Relaxed point defects in Ge4Se3S (Pmn21)

Each is one defect in a periodic cell, named by the atoms that it adds and removes. Nearby atoms may have rearranged, and its site needn't be the most stable one. Unless it was free, the lattice is the bulk crystal's, which may come from another functional.

One interstitial Ge atom (Ge33S8Se24, charge +4), relaxed in r2SCAN:
65
Lattice="0 11.4668 0 -11.241 5.7334 0 0 5.7334 11.4569" pbc="T T T"
Ge -11.179 6.89 0.006
Ge -11.203 12.601 0.075
Ge -5.447 7.248 0.177
Ge -5.47 12.928 0.293
Ge -7.53 4.997 1.734
Se -3.006 4.197 2.601
Se -2.887 9.97 2.616
Se -10.839 12.32 2.638
Se -10.929 18.042 2.631
S -5.125 7.213 2.694
Se -8.506 9.383 2.665
S -5.157 12.809 2.756
Ge -2.733 7.393 2.877
Ge -5.42 10.386 2.939
Ge -8.344 12.471 2.904
Ge -2.809 13.051 2.947
Ge -11.142 9.864 3.05
Ge -5.319 4.913 3.052
Ge -8.574 6.986 3.063
Se -8.598 14.965 3.304
Ge -11.222 15.592 3.274
Se -2.672 7.129 5.459
Se -5.431 10.128 5.535
S -11.036 10.191 5.485
Se -8.31 12.457 5.462
Se -2.712 12.852 5.516
Se -5.453 15.923 5.466
Se -8.306 18.404 5.51
Ge -2.895 4.473 5.738
Ge -0.032 6.977 5.695
S -11.102 16.013 5.672
Ge -8.665 10.014 5.788
Ge -2.881 10.182 5.781
Ge -5.63 12.729 5.817
Ge -0.121 12.774 5.79
Ge -5.561 7.137 5.857
Ge -8.702 15.917 5.93
S -5.537 7.112 8.26
Se -2.782 10.078 8.344
Se -11.226 12.834 8.261
S -5.55 12.835 8.25
Se -2.821 15.839 8.314
Se -8.354 10.029 8.409
Se -0.02 12.859 8.353
Ge -3.081 7.455 8.532
Ge -5.553 10.443 8.545
Ge -8.658 13.131 8.476
Ge -3.102 13.207 8.504
Se -8.442 15.783 8.535
Ge -8.699 18.84 8.522
Ge -0.14 4.531 8.564
Ge -5.645 16.182 8.634
Ge -0.074 10.276 8.677
Se -8.654 13.076 11.017
Ge -8.807 21.338 10.971
S -11.126 21.688 11.029
Se -3.005 7.42 11.118
Se -5.521 10.381 11.114
Se -2.982 13.168 11.096
S -11.175 15.95 11.119
Se -8.622 18.847 11.072
Se -5.55 16.091 11.196
Ge -8.753 15.614 11.333
Ge -2.993 10.017 11.406
Ge -2.995 15.765 11.439

One interstitial Ge atom (Ge33S8Se24, charge +2), loosely relaxed in r2SCAN:
65
Lattice="0 11.4668 0 -11.241 5.7334 0 0 5.7334 11.4569" pbc="T T T"
Ge -2.889 9.83 0.011
Ge -5.632 7 0.145
Ge -5.654 12.767 0.147
Se -0.257 12.56 2.417
Se -8.295 10.178 2.479
Se -2.734 4.139 2.624
S -5.601 6.859 2.641
Se -2.714 9.85 2.619
Se -11.233 12.72 2.576
S -5.664 12.672 2.586
Se -8.316 15.712 2.598
Ge -5.623 4.373 2.935
Ge -2.752 7.338 2.92
Ge -5.662 10.233 2.851
Ge -8.318 12.745 2.938
Ge -2.885 13.037 2.91
Ge -8.007 6.746 2.964
Ge -0.068 10.071 3.027
Ge -0.292 4.605 3.217
Ge -9.981 8.334 3.754
S -11.229 16.085 5.423
Se -2.654 7.367 5.482
Se -5.658 9.973 5.461
Se -8.25 12.654 5.527
Se -2.62 13.048 5.497
Se -5.615 15.666 5.497
S -0.175 4.781 5.565
Se -8.096 18.303 5.575
Ge -0.022 7.173 5.78
Ge -2.853 9.949 5.791
Ge -8.424 10.113 5.798
Ge -0.081 12.712 5.757
Ge -8.412 15.753 5.803
Ge -5.534 6.87 5.915
Ge -5.612 12.651 5.863
Ge -2.805 15.693 5.855
Se -8.344 10.023 8.322
S -5.525 12.709 8.296
Se -11.153 12.895 8.347
S -5.507 18.426 8.335
Se -11.153 18.609 8.283
Se -2.752 9.957 8.351
Se -8.356 15.74 8.356
Se -2.732 15.685 8.392
Ge -3.036 7.335 8.627
Ge -5.636 10.289 8.585
Ge -8.558 13.135 8.635
Ge -3.048 13.062 8.612
Ge -5.641 16.007 8.612
Ge -8.536 18.863 8.57
Ge -0.03 4.562 8.668
Ge -0.027 10.276 8.681
S -11.18 16.057 11.095
S -11.152 21.775 11.08
Se -2.992 7.272 11.194
Se -5.592 10.178 11.169
Se -2.988 12.988 11.199
Se -8.582 13.121 11.238
Se -5.589 15.915 11.198
Se -8.592 18.86 11.157
Ge -0.023 6.968 11.28
Ge -2.881 9.859 11.425
Ge -0.036 12.701 11.385
Ge -8.513 15.741 11.371
Ge -8.529 21.467 11.42

One interstitial Ge atom (Ge33S8Se24, charge +1, atomic moments summing to 0.6 μB), relaxed in r2SCAN:
65
Lattice="0 11.4668 0 -11.241 5.7334 0 0 5.7334 11.4569" pbc="T T T"
Ge -2.877 4.107 0.04
Ge -8.491 4.389 0.02
Ge -2.899 9.85 0.043
Ge -11.191 12.785 0.011
Ge -5.679 12.773 0.1
Ge -5.519 7.024 0.232
Se -0.591 12.368 2.286
S -5.771 12.708 2.516
Se -2.818 9.711 2.637
Se -8.429 10.239 2.574
Se -11.153 12.759 2.583
Se -8.339 15.942 2.624
Se -2.702 4.055 2.652
S -5.315 6.891 2.664
Ge -5.828 10.309 2.784
Ge -5.64 4.476 2.883
Ge -2.84 7.149 2.913
Ge -0.207 9.843 2.949
Ge -8.385 12.881 2.884
Ge -8.151 7.055 3.044
Ge -3.018 13.006 2.975
Ge -0.105 4.465 3.161
Ge -10.432 7.875 3.769
Se -5.701 10.109 5.423
S -0.169 10.132 5.443
S -0.104 4.664 5.543
Se -2.655 7.236 5.504
Se -8.247 12.884 5.517
Se -5.643 15.81 5.503
Se -8.083 7.115 5.622
Se -2.615 12.971 5.557
Ge -0.024 7.059 5.696
Ge -2.628 4.312 5.827
Ge -2.713 9.91 5.789
Ge -8.267 9.962 5.774
Ge -0.193 12.465 5.791
Ge -5.648 12.691 5.836
Ge -8.242 15.629 5.761
Ge -5.562 6.966 5.913
Se -11.13 18.551 8.233
Se -8.258 10.014 8.338
S -5.503 12.731 8.284
Se -11.147 12.858 8.297
Se -8.262 15.71 8.346
Se -2.66 9.987 8.368
Se -2.647 15.737 8.365
S -5.542 18.458 8.357
Ge -3.058 7.358 8.599
Ge -11.204 10.288 8.64
Ge -5.591 10.311 8.612
Ge -3.045 13.085 8.561
Ge -5.606 16.025 8.622
Ge -8.473 18.894 8.597
Ge -8.547 13.139 8.651
Ge -11.226 15.974 8.703
S -11.09 16.115 11.136
S -11.073 21.821 11.053
Ge -0.02 7.01 11.192
Se -3.024 7.288 11.167
Se -5.533 10.184 11.203
Se -2.97 12.999 11.17
Se -5.533 15.902 11.211
Se -8.563 18.926 11.205
Se -8.633 13.173 11.266
Ge -8.573 15.79 11.436

S in place of one Ge atom (Ge31S9Se24, charge +2), relaxed in r2SCAN:
64
Lattice="0 11.4668 0 -11.241 5.7334 0 0 5.7334 11.4569" pbc="T T T"
Ge -2.845 4.336 0.055
Ge -5.761 7.202 0.07
Ge -2.836 9.898 0.084
Ge -5.639 13.019 0.116
S -0.539 1.451 0.35
Se -0.241 1.468 2.543
S -5.818 7.208 2.537
S -5.695 12.959 2.53
Se -2.964 4.374 2.639
Se -0.092 7.233 2.568
Se -8.545 10.167 2.573
Se -8.626 15.853 2.577
Ge -8.668 7.582 2.732
Se -2.978 10.012 2.651
Ge -5.985 4.738 2.834
Ge -5.909 10.479 2.809
Ge -8.752 13.246 2.837
Ge -3.293 7.428 2.883
Ge -3.248 13.243 2.877
Ge -0.33 4.661 2.971
Ge -0.35 10.277 2.952
Se -8.654 7.432 5.248
Se -5.836 10.318 5.346
S -0.286 4.614 5.366
Se -3.076 7.379 5.421
S -0.299 10.292 5.353
Se -3.041 13.118 5.393
Se -8.645 13.15 5.362
Se -5.843 16.052 5.38
Ge -8.4 10 5.839
Ge -11.239 18.47 5.808
Ge -2.714 9.97 5.941
Ge -11.224 12.788 5.881
Ge -8.396 15.729 5.897
Ge -2.702 15.712 5.912
Ge -5.602 7.085 6.104
Ge -5.595 12.822 6.053
Se -10.789 18.322 8.331
Se -8.043 9.709 8.388
S -5.21 12.424 8.444
Se -10.876 12.549 8.435
Se -8.044 15.419 8.433
Se -2.394 9.604 8.508
Se -2.43 15.315 8.451
S -5.138 18.159 8.479
Ge -2.672 7.036 8.649
Ge -5.4 9.984 8.625
Ge -2.764 12.714 8.627
Ge -8.328 12.843 8.646
Ge -5.367 15.723 8.628
Ge -8.203 18.604 8.565
Ge -11.002 21.407 8.744
Ge -10.937 15.758 8.794
Se -8.162 18.568 11.134
S -10.935 21.277 11.111
Se -5.397 9.891 11.208
Se -2.663 12.622 11.192
Se -8.323 12.814 11.198
Se -5.368 15.56 11.205
S -10.843 15.983 11.165
Se -2.76 18.27 11.343
Ge -0.011 12.843 11.388
Ge -8.5 15.939 11.443
Ge -8.611 10.144 11.452

Se in place of one Ge atom (Ge31S8Se25, charge +2), relaxed in r2SCAN:
64
Lattice="0 11.4668 0 -11.241 5.7334 0 0 5.7334 11.4569" pbc="T T T"
Ge -2.847 4.331 0.056
Ge -5.762 7.215 0.078
Ge -2.853 9.897 0.068
Ge -5.643 13.04 0.125
Se -0.44 1.484 0.247
S -5.795 7.2 2.536
S -5.691 12.965 2.54
Se -0.179 1.489 2.598
Se -2.952 4.363 2.644
Se -0.085 7.237 2.567
Se -2.963 10.017 2.634
Se -8.542 10.17 2.581
Se -8.613 15.848 2.579
Ge -5.973 4.727 2.832
Ge -8.668 7.577 2.76
Ge -5.909 10.478 2.805
Ge -8.744 13.241 2.844
Ge -3.276 7.427 2.878
Ge -3.234 13.225 2.869
Ge -0.324 4.655 2.969
Ge -0.338 10.28 2.964
Se -8.642 7.424 5.277
Se -5.831 10.311 5.346
S -0.28 4.605 5.366
Se -3.065 7.371 5.419
S -0.294 10.285 5.368
Se -8.639 13.138 5.371
Se -3.036 13.109 5.388
Se -5.838 16.036 5.38
Ge -8.397 9.999 5.841
Ge -11.238 18.467 5.814
Ge -2.711 9.962 5.947
Ge -11.227 12.777 5.872
Ge -8.392 15.717 5.887
Ge -2.701 15.704 5.9
Ge -5.595 12.814 6.046
Ge -5.603 7.076 6.077
Se -10.8 18.33 8.343
Se -8.05 9.718 8.395
S -5.219 12.427 8.443
Se -10.895 12.553 8.447
Se -2.437 15.317 8.445
Se -8.054 15.429 8.432
Se -2.4 9.607 8.512
S -5.171 18.16 8.462
Ge -2.718 7.027 8.623
Ge -5.41 9.991 8.628
Ge -2.774 12.711 8.624
Ge -5.385 15.721 8.625
Ge -8.211 18.613 8.58
Ge -8.343 12.852 8.656
Ge -11.016 21.407 8.742
Ge -10.948 15.774 8.797
S -10.942 21.26 11.118
Se -5.407 9.895 11.22
Se -2.671 12.621 11.194
Se -8.327 12.823 11.216
Se -5.379 15.55 11.205
S -10.845 16.006 11.172
Se -8.168 18.584 11.153
Se -2.809 18.261 11.284
Ge -0.026 12.858 11.385
Ge -8.611 10.134 11.455
Ge -8.497 15.956 11.451

Se in place of one Ge atom (Ge31S8Se25, charge +1, atomic moments summing to 0.7 μB), relaxed in r2SCAN:
64
Lattice="0 11.4668 0 -11.241 5.7334 0 0 5.7334 11.4569" pbc="T T T"
Ge -2.844 4.349 0.061
Ge -5.747 7.221 0.083
Ge -2.846 9.955 0.081
Ge -5.644 13.015 0.121
Se -0.398 1.449 0.274
S -5.669 7.156 2.534
S -5.59 12.897 2.538
Se -0.069 1.497 2.638
Se -2.849 4.321 2.621
Se -2.85 9.998 2.637
Se -8.45 10.142 2.581
Se -11.227 12.977 2.57
Se -8.484 15.832 2.58
Ge -8.633 7.555 2.74
Ge -3.182 7.411 2.82
Ge -5.7 10.423 2.843
Ge -8.671 13.229 2.82
Ge -3.153 13.187 2.841
Ge -5.736 4.692 2.853
Ge -0.059 4.678 2.972
Ge -0.064 10.314 2.967
Se -8.66 7.389 5.287
Se -3.089 7.303 5.389
Se -5.63 10.23 5.433
S -11.162 10.35 5.389
Se -3.061 13.041 5.384
Se -8.639 13.11 5.378
S -11.176 16.036 5.381
Se -5.626 15.956 5.446
Ge -8.642 9.962 5.724
Ge -2.997 9.85 5.808
Ge -2.981 15.587 5.805
Ge -8.623 15.679 5.767
Ge -11.199 18.421 5.813
Ge -11.184 12.738 5.88
Ge -5.587 6.996 6.063
Ge -5.578 12.737 6.057
Se -8.412 9.784 8.329
Se -2.816 9.588 8.391
Se -2.818 15.317 8.375
Se -8.438 15.5 8.368
Se -10.864 18.4 8.381
S -5.246 12.455 8.481
Se -10.928 12.627 8.5
S -5.206 18.185 8.481
Ge -2.8 7.05 8.62
Ge -2.833 12.754 8.634
Ge -8.326 18.699 8.571
Ge -5.464 10.035 8.673
Ge -8.423 12.939 8.672
Ge -5.443 15.76 8.675
Ge -11.033 15.857 8.848
Ge -11.049 21.492 8.789
Se -2.68 12.672 11.212
Se -8.346 12.853 11.238
S -10.878 16.064 11.231
Se -8.2 18.613 11.161
S -10.928 21.268 11.162
Se -5.408 9.92 11.281
Se -5.387 15.584 11.274
Se -2.813 18.341 11.287
Ge -8.596 10.143 11.444
Ge -8.53 15.973 11.436
Ge -11.235 18.623 11.387

Ge in place of one S atom (Ge33S7Se24, charge -2), loosely relaxed in r2SCAN:
64
Lattice="0 11.4668 0 -11.241 5.7334 0 0 5.7334 11.4569" pbc="T T T"
Ge -8.581 9.989 0.033
Ge -2.892 4.119 0.074
Ge -11.143 6.944 0.089
Ge -2.907 9.861 0.08
Ge -11.129 12.733 0.071
Ge -8.617 15.714 0.06
Ge -5.516 6.997 0.222
Ge -5.521 12.738 0.214
Se -2.833 4.066 2.643
Se -8.445 9.844 2.641
Se -2.838 9.781 2.64
Se -11.08 12.657 2.648
S -5.396 6.918 2.656
S -5.387 12.637 2.656
Se -8.446 15.549 2.662
Se -11.074 18.423 2.709
Ge -2.938 7.213 2.938
Ge -8.546 7.251 2.941
Ge -5.582 10.205 2.932
Ge -8.549 12.907 2.948
Ge -2.938 12.959 2.934
Ge -0.016 4.312 3.014
Ge -5.606 4.493 2.963
Ge -11.153 15.795 3.078
S -11.078 15.672 5.405
Se -2.831 7.139 5.509
Se -5.444 10.109 5.497
Se -8.48 12.752 5.491
Se -2.829 12.873 5.498
Se -5.581 15.873 5.479
Se -8.491 18.542 5.5
Ge -0.059 4.259 5.56
Ge -2.865 9.949 5.734
Ge -8.71 15.859 5.653
Ge -5.59 6.939 5.831
Ge -8.756 10.135 5.752
Ge -11.219 12.629 5.802
Ge -2.687 15.693 5.818
Ge -11.189 18.89 5.757
Ge -5.518 12.738 5.865
S -5.478 6.97 8.286
Se -2.875 9.923 8.314
Se -8.484 10.076 8.345
S -5.437 12.717 8.312
Se -8.491 15.786 8.307
Se -11.121 18.678 8.343
Se -11.168 12.888 8.378
Se -2.836 15.669 8.382
Ge -3.04 7.361 8.559
Ge -11.149 10.32 8.611
Ge -5.539 10.3 8.606
Ge -3.005 13.089 8.587
Ge -8.621 13.193 8.564
Ge -5.547 16.036 8.581
Ge -11.119 16.1 8.638
Ge -8.593 18.958 8.574
Se -8.573 13.098 11.14
S -11.044 16.049 11.081
Se -2.961 7.244 11.169
Se -5.48 10.157 11.208
Se -2.956 12.991 11.182
Se -5.515 15.898 11.201
Se -8.557 18.833 11.164
S -11.038 21.756 11.186

Ge in place of one Se atom (Ge33S8Se23, charge -2), relaxed in r2SCAN:
64
Lattice="0 11.4668 0 -11.241 5.7334 0 0 5.7334 11.4569" pbc="T T T"
Ge -2.918 4.131 0.044
Ge -8.615 9.974 0.042
Ge -8.622 15.733 0.047
Ge -2.928 9.889 0.058
Ge -11.165 12.749 0.082
Ge -11.206 7.036 0.155
Ge -5.552 6.997 0.197
Ge -5.597 12.735 0.225
Se -2.793 4.214 2.615
S -5.433 6.909 2.599
Se -2.857 9.919 2.606
Se -8.485 9.992 2.623
S -5.607 12.639 2.588
Se -11.171 12.791 2.615
Se -8.473 15.755 2.625
Ge -0.037 1.444 2.735
Ge -5.627 10.296 2.841
Ge -8.654 13.098 2.833
Ge -5.561 4.521 2.868
Ge -2.923 7.337 2.858
Ge -8.753 7.373 2.903
Ge -2.688 13.124 2.901
Ge -11.177 9.929 3.032
Ge -11.177 16.086 3.016
Se -8.532 12.969 5.448
Se -8.517 7.219 5.479
Se -2.913 7.238 5.471
S -11.056 10.087 5.477
Se -5.512 10.149 5.483
Se -2.855 12.983 5.514
S -11.056 15.888 5.469
Se -5.508 15.869 5.488
Ge -11.104 18.318 5.558
Ge -8.607 9.847 5.743
Ge -2.941 9.85 5.749
Ge -11.105 12.56 5.689
Ge -8.61 15.606 5.716
Ge -5.455 12.741 5.83
Ge -2.923 15.594 5.782
Ge -5.492 6.99 5.869
S -5.412 6.962 8.321
Se -8.481 9.92 8.342
Se -2.865 9.886 8.331
Se -11.109 12.724 8.306
S -5.406 12.712 8.299
Se -2.858 15.63 8.348
Se -8.486 15.66 8.333
Se -11.138 18.513 8.388
Ge -5.535 10.306 8.586
Ge -2.968 13.058 8.63
Ge -5.556 16.022 8.614
Ge -8.636 18.812 8.639
Ge -2.982 7.3 8.658
Ge -8.595 13.086 8.654
Ge -11.143 10.207 8.776
Ge -11.152 15.995 8.769
Se -2.95 7.239 11.24
Se -5.493 10.128 11.197
Se -2.946 12.971 11.234
Se -8.583 13.056 11.226
Se -5.518 15.855 11.206
S -11.053 15.992 11.207
Se -8.558 18.786 11.226
S -11.055 21.737 11.214

Ge in place of one Se atom (Ge33S8Se23, charge -1, atomic moments summing to 0.6 μB), relaxed in r2SCAN:
64
Lattice="0 11.4668 0 -11.241 5.7334 0 0 5.7334 11.4569" pbc="T T T"
Ge -8.463 9.882 0.041
Ge -11.197 12.699 0.036
Ge -0.012 1.281 0.09
Ge -2.807 4.162 0.06
Ge -2.755 9.888 0.072
Ge -8.504 15.663 0.068
Ge -5.574 7.028 0.184
Ge -5.596 12.747 0.21
Se -2.737 4.215 2.621
S -5.442 6.943 2.612
Se -8.392 9.94 2.618
Se -2.693 9.915 2.631
Se -11.149 12.742 2.617
S -5.568 12.677 2.601
Se -8.394 15.682 2.617
Ge -11.231 7.186 2.695
Ge -5.654 4.54 2.875
Ge -2.954 7.292 2.882
Ge -8.698 7.356 2.91
Ge -5.683 10.302 2.853
Ge -8.575 13.078 2.87
Ge -2.75 13.079 2.908
Ge -0.031 4.308 3.021
Ge -0.082 10.377 3.05
S -11.211 10.156 5.436
S -0.003 10.184 5.436
Se -2.881 7.238 5.476
Se -8.49 7.255 5.474
Se -5.615 10.159 5.469
Se -8.491 12.991 5.462
Se -2.842 12.974 5.49
Se -5.608 15.878 5.478
Ge -11.193 18.341 5.556
Ge -11.176 12.594 5.695
Ge -8.478 9.853 5.786
Ge -2.834 9.862 5.781
Ge -8.479 15.596 5.764
Ge -2.81 15.591 5.788
Ge -5.556 6.99 5.893
Ge -5.546 12.73 5.87
S -5.456 6.959 8.331
Se -8.38 9.914 8.346
Se -2.769 9.894 8.34
Se -11.137 12.721 8.297
S -5.46 12.695 8.315
Se -8.386 15.648 8.335
Se -2.759 15.629 8.35
Se -11.153 18.508 8.372
Ge -2.969 7.318 8.642
Ge -5.644 10.288 8.616
Ge -2.96 13.045 8.641
Ge -8.576 13.057 8.63
Ge -5.642 16.023 8.622
Ge -8.622 18.795 8.628
Ge -0.014 10.252 8.748
Ge -0.016 4.463 8.761
Se -2.879 7.277 11.235
Se -5.591 10.17 11.212
Se -8.515 13.019 11.194
Se -2.894 13.004 11.226
Se -5.587 15.901 11.209
S -11.181 16.003 11.174
Se -8.514 18.759 11.217
S -11.216 21.753 11.178
